Relaxed crystal structures

Ir4B3 (Immm), relaxed in r2SCAN:
{"group": "Immm", "cell": {"a": 3.031, "b": 2.826, "c": 19.196}, "sites": [["B", "2a", 0, 0, 0], ["Ir", "4j", 0.5, 0, 0.0732], ["Ir", "4i", 0, 0, 0.2012], ["B", "4j", 0.5, 0, 0.3783]]}

Ir4B3 (Immm), relaxed in r2SCAN:
{"group": "Immm", "cell": {"a": 2.729, "b": 2.847, "c": 21.085}, "sites": [["B", "2a", 0, 0, 0], ["Ir", "4j", 0.5, 0, 0.0796], ["Ir", "4i", 0, 0, 0.296], ["B", "4j", 0.5, 0, 0.372]]}

TiRe2B4 (Immm), relaxed in r2SCAN:
{"group": "Immm", "cell": {"a": 2.999, "b": 3.06, "c": 14.153}, "sites": [["Ti", "2a", 0, 0, 0], ["Re", "4j", 0.5, 0, 0.1804], ["B", "4i", 0, 0, 0.4375], ["B", "4j", 0.5, 0, 0.371]]}

Mo2NiB4 (Immm), relaxed in r2SCAN:
{"group": "Immm", "cell": {"a": 3.059, "b": 3.138, "c": 13.529}, "sites": [["Ni", "2a", 0, 0, 0], ["Mo", "4j", 0.5, 0, 0.1836], ["B", "4i", 0, 0, 0.4382], ["B", "4j", 0.5, 0, 0.3672]]}
